Relaxed structures from a DFT study of these cases:
- rutile TiO2 with 1 Sc for Ti and 1 Ta for Ti in 8 formula units; lowest arrangement found, stress-free
- anatase TiO2 with 1 Sc for Ti and 1 Ta for Ti in 8 formula units; lowest arrangement found, stress-free
- α-PbO2-type TiO2 with 1 Sc for Ti and 1 Ta for Ti in 8 formula units; lowest arrangement found, stress-free

They can include metastable forms, forms that only their symmetry keeps from distorting, and reference structures, such as a clean host or a free molecule. Many lattices were held, and may come from another functional. Learned potentials proposed many of the starting structures, and made any amorphous part.

A crystal, started in the rutile structure (ScTaTi6O16), loosely relaxed in PBEsol with the lattice free:
{"group": "Cm", "cell": {"a": 13.646, "b": 6.535, "c": 6.584, "beta": 118.71}, "sites": [["O", "2a", 0.123, 0.5, 0.4304], ["O", "2a", 0.1251, 0.5, 0.8199], ["O", "2a", 0.1255, 0, 0.3251], ["O", "2a", 0.1262, 0, 0.9346], ["O", "2a", 0.3734, 0, 0.1887], ["O", "2a", 0.3738, 0, 0.5632], ["O", "2a", 0.3753, 0.5, 0.6852], ["O", "2a", 0.3762, 0.5, 0.0743], ["O", "4b", 0.0107, 0.298, 0.0117], ["O", "4b", 0.2425, 0.2021, 0.7439], ["O", "4b", 0.2516, 0.3047, 0.2541], ["O", "4b", 0.4962, 0.3031, 0.4992], ["Sc", "2a", 0.3777, 0, 0.8809], ["Ta", "2a", 0.1221, 0, 0.6334], ["Ti", "2a", 0.1218, 0.5, 0.1028], ["Ti", "2a", 0.2426, 0.5, 0.7269], ["Ti", "2a", 0.2497, 0, 0.2644], ["Ti", "2a", 0.3663, 0.5, 0.3593], ["Ti", "2a", 0.4933, 0, 0.4853], ["Ti", "2a", 0.4935, 0.5, 0.9987]]}

A crystal, started in the rutile structure (16 O, 1 Sc, 1 Ta and 6 Ti atoms), relaxed in PBEsol with the lattice free:
24
Lattice="4.6113 4.6118 -0.0016 4.674 -4.6745 -0.0058 -4.6378 0.0286 -5.9717" pbc="T T T"
O -1.371 -1.409 -5.854
Ti -0.064 0.046 -5.863
O 1.386 1.35 -5.85
Ti 2.24 -2.265 -4.546
O 0.911 -0.931 -4.468
O 3.733 0.856 -4.489
Ti 2.379 2.223 -4.507
O 0.896 3.693 -4.499
O -0.905 0.884 -4.448
O 1.423 -3.281 -3.108
O 3.256 -1.449 -3.103
Ta 4.679 -0.096 -2.991
O 3.213 3.176 -2.953
Ti -0.006 0.053 -2.942
O 1.414 1.379 -2.949
O 3.809 -3.828 -1.486
Sc 2.34 -2.374 -1.49
O 5.571 -0.976 -1.485
O 0.884 -0.902 -1.496
O 3.744 0.849 -1.481
Ti 2.335 2.327 -1.523
Ti 0.077 -0.052 -0.061
O 1.41 1.377 -0.01
O 3.209 3.177 -0.014

A crystal, started in the rutile structure (ScTaTi6O16), relaxed in r2SCAN+rVV10 with the lattice free:
{"group": "Cm", "cell": {"a": 13.675, "b": 6.513, "c": 6.59, "beta": 118.73}, "sites": [["O", "2a", 0.1223, 0, 0.9235], ["O", "2a", 0.1229, 0, 0.3177], ["O", "2a", 0.1249, 0.5, 0.4292], ["O", "2a", 0.1259, 0.5, 0.82], ["O", "2a", 0.3736, 0.5, 0.6846], ["O", "2a", 0.3742, 0.5, 0.0592], ["O", "2a", 0.3743, 0, 0.1764], ["O", "2a", 0.3747, 0, 0.5673], ["O", "4b", 0.0086, 0.2013, 0.507], ["O", "4b", 0.2389, 0.301, 0.2377], ["O", "4b", 0.2515, 0.1951, 0.7496], ["O", "4b", 0.4974, 0.1952, 0.9957], ["Sc", "2a", 0.374, 0.5, 0.3719], ["Ta", "2a", 0.2482, 0, 0.2417], ["Ti", "2a", 0.0079, 0.5, 0.5188], ["Ti", "2a", 0.1183, 0.5, 0.1331], ["Ti", "2a", 0.1214, 0, 0.6114], ["Ti", "2a", 0.252, 0.5, 0.7575], ["Ti", "2a", 0.371, 0, 0.8718], ["Ti", "2a", 0.4931, 0.5, 0.9843]]}

A crystal, started in the rutile structure (ScTaTi6O16), relaxed in LDA with the lattice free:
{"group": "Cm", "cell": {"a": 13.541, "b": 6.473, "c": 6.533, "beta": 118.81}, "sites": [["O", "2a", 0.1219, 0, 0.9228], ["O", "2a", 0.1224, 0, 0.3178], ["O", "2a", 0.1251, 0.5, 0.429], ["O", "2a", 0.1258, 0.5, 0.8208], ["O", "2a", 0.3732, 0.5, 0.6841], ["O", "2a", 0.3741, 0.5, 0.0602], ["O", "2a", 0.3752, 0, 0.5693], ["O", "2a", 0.3756, 0, 0.1777], ["O", "4b", 0.0085, 0.2014, 0.5073], ["O", "4b", 0.239, 0.3015, 0.2377], ["O", "4b", 0.2514, 0.1954, 0.7501], ["O", "4b", 0.4973, 0.1957, 0.9957], ["Sc", "2a", 0.3742, 0.5, 0.3726], ["Ta", "2a", 0.2485, 0, 0.2437], ["Ti", "2a", 0.0078, 0.5, 0.5141], ["Ti", "2a", 0.1182, 0.5, 0.127], ["Ti", "2a", 0.1216, 0, 0.615], ["Ti", "2a", 0.2514, 0.5, 0.7548], ["Ti", "2a", 0.3711, 0, 0.871], ["Ti", "2a", 0.4931, 0.5, 0.9873]]}

A crystal, started in the columbite structure (ScTaTi6O16), loosely relaxed in PBEsol with the lattice free:
{"group": "C2", "cell": {"a": 9.209, "b": 11.096, "c": 4.933, "beta": 90.65}, "sites": [["O", "4c", 0.1118, 0.0588, 0.8306], ["O", "4c", 0.1133, 0.9417, 0.3293], ["O", "4c", 0.1165, 0.4383, 0.3342], ["O", "4c", 0.119, 0.5583, 0.8505], ["O", "4c", 0.1336, 0.8097, 0.8236], ["O", "4c", 0.1338, 0.1908, 0.3292], ["O", "4c", 0.1347, 0.3096, 0.8297], ["O", "4c", 0.1472, 0.6984, 0.3185], ["Sc", "2b", 0, 0.5926, 0.5], ["Ta", "2a", 0, 0.415, 0], ["Ti", "2a", 0, 0.9123, 0], ["Ti", "2b", 0, 0.091, 0.5], ["Ti", "4c", 0.2419, 0.8355, 0.498], ["Ti", "4c", 0.2457, 0.1625, 0.9968]]}

A crystal, started in the columbite structure (16 O, 1 Sc, 1 Ta and 6 Ti atoms), loosely relaxed in PBEsol with the lattice free:
24
Lattice="-0.0058 0.0021 4.9336 4.6136 5.5605 -0.003 -4.5945 5.5446 0.0077" pbc="T T T"
O 3.699 4.963 0.325
O -1.238 2.138 0.372
O -1.03 4.884 0.399
O -1.19 7.618 0.397
Ta 0.045 0.974 1.201
Ti -2.228 3.762 1.227
Sc 2.338 3.76 1.228
Ti 0.039 6.489 1.274
O -3.508 4.892 2.048
O 1.297 2.1 2.08
O 0.982 4.967 2.113
O 1.287 7.673 2.066
O -1.235 3.424 2.833
O 3.565 6.207 2.828
O -1.038 6.234 2.866
O -1.146 8.961 2.961
Ti 0.032 4.559 3.68
Ti -2.185 7.391 3.734
Ti 2.251 7.358 3.671
Ti 0.067 10.093 3.699
O 1.233 3.414 4.44
O -3.47 6.22 4.514
O 1.318 8.97 4.519
O 1.097 6.209 4.555

A crystal, started in the columbite structure (16 O, 1 Sc, 1 Ta and 6 Ti atoms), loosely relaxed in PBEsol with the lattice free:
24
Lattice="0.0143 -0.0014 4.9361 4.6122 5.5609 0.0117 -4.588 5.5409 -0.0148" pbc="T T T"
O -1.338 7.736 0.34
O -1.211 2.107 0.418
O -1.061 4.833 0.393
O 3.564 4.892 0.379
Ti 0.105 0.954 1.212
Ti 2.31 3.74 1.19
Ti -2.275 3.769 1.252
Sc -0.03 6.499 1.254
O 1.253 2.101 2.061
O 1.077 4.838 2.092
O -3.534 4.886 2.06
O 1.354 7.738 2.107
O -1.205 8.968 2.827
O -1.211 3.427 2.871
O 3.612 6.172 2.87
O -1.08 6.168 2.983
Ti 0.036 4.576 3.69
Ti -2.264 7.352 3.706
Ta 2.356 7.353 3.711
Ti 0.002 10.081 3.697
O 1.241 3.457 4.539
O -3.532 6.182 4.526
O 1.11 6.159 4.472
O 1.286 8.966 4.563

A crystal, started in the columbite structure (ScTaTi6O16), loosely relaxed in PBEsol with the lattice free:
{"group": "C2", "cell": {"a": 9.203, "b": 11.096, "c": 4.94, "beta": 90.56}, "sites": [["O", "4c", 0.1128, 0.5582, 0.83], ["O", "4c", 0.1137, 0.4418, 0.3331], ["O", "4c", 0.1158, 0.0637, 0.829], ["O", "4c", 0.1187, 0.9424, 0.3517], ["O", "4c", 0.1326, 0.1881, 0.3281], ["O", "4c", 0.1341, 0.6914, 0.3258], ["O", "4c", 0.1363, 0.3074, 0.8306], ["O", "4c", 0.1459, 0.8022, 0.8217], ["Sc", "2a", 0, 0.9136, 0], ["Ta", "2a", 0, 0.4118, 0], ["Ti", "2b", 0, 0.0863, 0.5], ["Ti", "2b", 0, 0.5936, 0.5], ["Ti", "4c", 0.2426, 0.835, 0.5053], ["Ti", "4c", 0.2463, 0.1624, 0.0081]]}

A crystal, started in the columbite structure (ScTaTi6O16), relaxed in PBEsol with the lattice free:
{"group": "C2", "cell": {"a": 9.201, "b": 11.083, "c": 4.941, "beta": 90.65}, "sites": [["O", "4c", 0.1107, 0.9442, 0.3316], ["O", "4c", 0.1147, 0.5647, 0.8302], ["O", "4c", 0.116, 0.06, 0.831], ["O", "4c", 0.1197, 0.4441, 0.3503], ["O", "4c", 0.1316, 0.6903, 0.3336], ["O", "4c", 0.1339, 0.8106, 0.8353], ["O", "4c", 0.1364, 0.1948, 0.3201], ["O", "4c", 0.1469, 0.3039, 0.8143], ["Sc", "2a", 0, 0.4123, 0], ["Ta", "2b", 0, 0.0922, 0.5], ["Ti", "2a", 0, 0.9098, 0], ["Ti", "2b", 0, 0.5849, 0.5], ["Ti", "4c", 0.24, 0.6669, 0.0132], ["Ti", "4c", 0.2489, 0.3394, 0.5016]]}

A crystal, started in the columbite structure (ScTaTi6O16), loosely relaxed in r2SCAN+rVV10 with the lattice free:
{"group": "C2", "cell": {"a": 9.196, "b": 11.083, "c": 4.946, "beta": 90.67}, "sites": [["O", "4c", 0.1109, 0.9447, 0.3313], ["O", "4c", 0.1153, 0.5641, 0.8299], ["O", "4c", 0.1161, 0.0598, 0.83], ["O", "4c", 0.1203, 0.4445, 0.3498], ["O", "4c", 0.1311, 0.6907, 0.3333], ["O", "4c", 0.1336, 0.8104, 0.8355], ["O", "4c", 0.136, 0.1952, 0.3191], ["O", "4c", 0.1465, 0.3032, 0.8126], ["Sc", "2a", 0, 0.4115, 0], ["Ta", "2b", 0, 0.0929, 0.5], ["Ti", "2a", 0, 0.9101, 0], ["Ti", "2b", 0, 0.5849, 0.5], ["Ti", "4c", 0.2397, 0.6666, 0.013], ["Ti", "4c", 0.2493, 0.3397, 0.5015]]}

A crystal, started in the columbite structure (ScTaTi6O16), loosely relaxed in LDA with the lattice free:
{"group": "C2", "cell": {"a": 9.132, "b": 10.971, "c": 4.904, "beta": 90.74}, "sites": [["O", "4c", 0.1108, 0.9446, 0.3321], ["O", "4c", 0.1145, 0.5641, 0.8306], ["O", "4c", 0.1159, 0.0593, 0.8318], ["O", "4c", 0.1197, 0.4446, 0.3495], ["O", "4c", 0.1316, 0.6911, 0.3348], ["O", "4c", 0.1341, 0.8105, 0.8359], ["O", "4c", 0.1371, 0.1953, 0.3179], ["O", "4c", 0.146, 0.3032, 0.8124], ["Sc", "2a", 0, 0.4118, 0], ["Ta", "2b", 0, 0.0933, 0.5], ["Ti", "2a", 0, 0.9107, 0], ["Ti", "2b", 0, 0.5839, 0.5], ["Ti", "4c", 0.2397, 0.667, 0.0139], ["Ti", "4c", 0.2498, 0.3389, 0.5006]]}
